Relaxed structures: P63/mmc Nb2AlC(0001) on R-3 ZnSnF6(01-12)

10 cells of Nb2AlC(0001) on 3 of ZnSnF6(01-12), with [1-100] along [01-1-1]; the film is strained by +2.3% and −3.1% in the plane and +0.5% along its normal. The learned potential PET-MAD placed the film on the substrate, for up to three pairs of terminations. DFT then relaxed up to 6 Å on each side of the interface, with the rest of the substrate held and the rest of the film rigid, and the same atoms of each slab alone.

The interface (20 Al, 20 C, 90 F, 40 Nb, 15 Sn and 15 Zn atoms), relaxed in r2SCAN+rVV10:
200
Lattice="0 5.4848 0 -15.0001 0 0 0 0 46.08" pbc="T T F"
F -11.791 4.758 6.85
F -6.791 4.758 6.85
F -1.791 4.758 6.85
F -13.511 2.898 8.102
F -8.511 2.898 8.102
F -3.511 2.898 8.102
F -14.153 0.159 8.159
F -9.153 0.159 8.159
F -4.153 0.159 8.159
Sn -12.523 4.571 8.594
Sn -7.523 4.571 8.594
Sn -2.523 4.571 8.594
Zn -14.989 1.805 8.794
Zn -9.989 1.805 8.794
Zn -4.989 1.805 8.794
F -11.631 0.788 9.188
F -6.631 0.788 9.188
F -1.631 0.788 9.188
F -10.963 3.456 9.176
F -5.963 3.456 9.176
F -0.963 3.456 9.176
F -13.174 4.374 10.467
F -8.174 4.374 10.467
F -3.174 4.374 10.467
F -14.212 1.616 10.61
F -9.212 1.616 10.61
F -4.212 1.616 10.61
F -11.593 2.421 11.848
F -6.593 2.421 11.848
F -1.593 2.421 11.848
F -10.874 5.192 11.843
F -5.874 5.192 11.843
F -0.874 5.192 11.843
Sn -10 1.39 12.399
Sn -5 1.39 12.399
Sn 0 1.39 12.399
Zn -12.5 4.132 12.399
Zn -7.5 4.132 12.399
Zn -2.5 4.132 12.399
F -13.391 0.372 12.941
F -8.391 0.372 12.941
F -3.391 0.372 12.941
F -14.13 3.082 12.946
F -9.13 3.082 12.946
F -4.13 3.082 12.946
F -10.739 1.165 14.222
F -5.739 1.165 14.222
F -0.739 1.165 14.222
F -11.761 3.894 14.258
F -6.761 3.894 14.258
F -1.761 3.894 14.258
F -13.37 1.977 15.534
F -8.37 1.977 15.534
F -3.37 1.977 15.534
F -14.109 4.687 15.539
F -9.109 4.687 15.539
F -4.109 4.687 15.539
Zn -10 0.927 16.081
Zn -5 0.927 16.081
Zn 0 0.927 16.081
Sn -12.5 3.669 16.081
Sn -7.5 3.669 16.081
Sn -2.5 3.669 16.081
F -10.891 2.651 16.623
F -5.891 2.651 16.623
F -0.891 2.651 16.623
F -11.63 5.361 16.628
F -6.63 5.361 16.628
F -1.63 5.361 16.628
F -14.261 0.689 17.94
F -9.261 0.689 17.94
F -4.261 0.689 17.94
F -13.239 3.444 17.904
F -8.239 3.444 17.904
F -3.239 3.444 17.904
F -11.609 1.481 19.221
F -6.609 1.481 19.221
F -1.609 1.481 19.221
F -10.87 4.256 19.216
F -5.87 4.256 19.216
F -0.87 4.256 19.216
Zn -2.469 3.182 19.716
Sn -10.022 0.46 19.77
Sn -5.026 0.46 19.756
Sn -0.002 0.46 19.774
Zn -12.516 3.205 19.78
Zn -7.541 3.219 19.752
F -9.113 2.139 20.344
F -4.108 2.109 20.305
F -14.162 2.157 20.297
F -13.412 4.928 20.326
F -8.378 4.954 20.284
F -3.483 4.835 20.49
F -11.821 2.809 21.536
F -6.655 2.988 21.487
F -1.708 2.955 21.475
F -10.64 0.283 21.614
F -0.799 0.321 21.572
F -5.526 0.188 21.674
Zn -3.982 4.743 22.752
F -3.251 1.011 23.072
Sn -10.887 2.178 23.248
Sn -1.394 2.015 23.263
Sn -6.923 2.398 23.423
F -5.357 3.737 23.719
F -2.668 3.704 23.676
F -7.971 4.183 23.672
F -12.322 0.751 23.801
F -12.402 3.468 23.984
Zn -12.588 4.918 25.203
Zn -7.525 5.302 25.202
F -9.371 0.851 25.457
F -7.494 2.539 25.924
F -14.3 2.038 26.046
F -2.203 1.971 26.028
F -5.035 2.053 26.033
F -9.751 3.916 25.965
F -0.763 4.712 26.016
F -3.693 4.786 26.049
F -11.446 2.068 26.105
Nb -12.785 1.092 27.485
Nb -9.775 1.053 27.476
Nb -3.69 1.087 27.464
Nb -0.719 1.07 27.464
Nb -6.655 1.155 27.455
Nb -14.244 3.821 27.46
Nb -11.273 3.769 27.48
Nb -8.214 3.825 27.502
Nb -2.208 3.833 27.452
Nb -5.159 3.853 27.489
C -14.255 2.007 28.733
C -8.243 1.984 28.655
C -5.184 2.03 28.723
C -2.219 2.014 28.709
C -12.752 4.753 28.697
C -9.75 4.766 28.686
C -6.698 4.781 28.667
C -3.707 4.762 28.724
C -0.735 4.755 28.718
C -11.242 1.983 28.751
Nb -14.239 0.198 30.015
Nb -11.244 0.19 29.997
Nb -8.219 0.216 29.956
Nb -5.226 0.211 29.99
Nb -2.218 0.209 30.011
Nb -12.747 2.945 30.01
Nb -9.727 2.948 29.966
Nb -0.73 2.95 30.006
Nb -6.73 2.954 29.973
Nb -3.719 2.951 30.007
Al -12.73 1.158 32.226
Al -9.73 1.158 32.226
Al -6.73 1.158 32.226
Al -3.73 1.158 32.226
Al -0.73 1.158 32.226
Al -14.23 3.901 32.226
Al -11.23 3.901 32.226
Al -8.23 3.901 32.226
Al -5.23 3.901 32.226
Al -2.23 3.901 32.226
Nb -14.23 0.23 34.467
Nb -11.23 0.23 34.467
Nb -8.23 0.23 34.467
Nb -5.23 0.23 34.467
Nb -2.23 0.23 34.467
Nb -12.73 2.972 34.467
Nb -9.73 2.972 34.467
Nb -6.73 2.972 34.467
Nb -3.73 2.972 34.467
Nb -0.73 2.972 34.467
C -14.232 2.048 35.726
C -11.232 2.048 35.726
C -8.232 2.048 35.726
C -5.232 2.048 35.726
C -2.232 2.048 35.726
C -12.732 4.79 35.726
C -9.732 4.79 35.726
C -6.732 4.79 35.726
C -3.732 4.79 35.726
C -0.732 4.79 35.726
Nb -12.732 1.126 36.969
Nb -9.732 1.126 36.969
Nb -6.732 1.126 36.969
Nb -3.732 1.126 36.969
Nb -0.731 1.126 36.969
Nb -14.232 3.868 36.969
Nb -11.232 3.868 36.969
Nb -8.232 3.868 36.969
Nb -5.231 3.868 36.969
Nb -2.231 3.868 36.969
Al -14.227 0.191 39.196
Al -11.227 0.191 39.196
Al -8.227 0.191 39.196
Al -5.227 0.191 39.196
Al -2.227 0.191 39.196
Al -12.727 2.933 39.196
Al -9.727 2.933 39.196
Al -6.727 2.933 39.196
Al -3.727 2.933 39.196
Al -0.727 2.933 39.196

The strained slab of P63/mmc Nb2AlC(0001) alone (20 Al, 20 C and 40 Nb atoms), relaxed in r2SCAN+rVV10:
80
Lattice="0 5.4848 0 -15.0001 0 0 0 0 25.6" pbc="T T F"
Nb -12.716 0.935 6.939
Nb -9.716 0.935 6.939
Nb -6.716 0.934 6.939
Nb -3.716 0.935 6.938
Nb -0.716 0.935 6.939
Nb -14.216 3.677 6.939
Nb -11.216 3.677 6.939
Nb -8.216 3.677 6.939
Nb -5.215 3.677 6.939
Nb -2.216 3.677 6.939
C -14.216 1.86 8.134
C -11.216 1.86 8.135
C -8.216 1.86 8.135
C -5.215 1.86 8.135
C -2.216 1.86 8.134
C -12.716 4.603 8.135
C -9.716 4.604 8.135
C -6.716 4.602 8.135
C -3.716 4.603 8.134
C -0.716 4.603 8.134
Nb -14.216 0.042 9.406
Nb -11.216 0.042 9.406
Nb -8.216 0.042 9.406
Nb -5.216 0.042 9.406
Nb -2.216 0.042 9.406
Nb -12.716 2.785 9.406
Nb -9.716 2.785 9.406
Nb -6.716 2.784 9.406
Nb -3.716 2.785 9.406
Nb -0.716 2.785 9.406
Al -12.717 0.994 11.658
Al -9.717 0.994 11.658
Al -6.717 0.994 11.658
Al -3.717 0.994 11.658
Al -0.717 0.994 11.658
Al -14.217 3.737 11.658
Al -11.217 3.737 11.658
Al -8.217 3.737 11.658
Al -5.217 3.737 11.658
Al -2.217 3.737 11.658
Nb -14.217 0.066 13.899
Nb -11.217 0.066 13.899
Nb -8.217 0.066 13.899
Nb -5.217 0.066 13.899
Nb -2.217 0.066 13.899
Nb -12.717 2.809 13.899
Nb -9.717 2.809 13.899
Nb -6.717 2.809 13.899
Nb -3.717 2.809 13.899
Nb -0.717 2.809 13.899
C -14.219 1.884 15.158
C -11.219 1.884 15.158
C -8.219 1.884 15.158
C -5.219 1.884 15.158
C -2.219 1.884 15.158
C -12.719 4.627 15.158
C -9.719 4.627 15.158
C -6.719 4.627 15.158
C -3.719 4.627 15.158
C -0.719 4.627 15.158
Nb -12.718 0.962 16.401
Nb -9.718 0.962 16.401
Nb -6.718 0.962 16.401
Nb -3.718 0.962 16.401
Nb -0.718 0.962 16.401
Nb -14.218 3.704 16.401
Nb -11.218 3.704 16.401
Nb -8.218 3.704 16.401
Nb -5.218 3.704 16.401
Nb -2.218 3.704 16.401
Al -14.214 0.027 18.628
Al -11.214 0.027 18.628
Al -8.214 0.027 18.628
Al -5.214 0.027 18.628
Al -2.214 0.027 18.628
Al -12.714 2.769 18.628
Al -9.714 2.769 18.628
Al -6.714 2.769 18.628
Al -3.714 2.769 18.628
Al -0.714 2.769 18.628
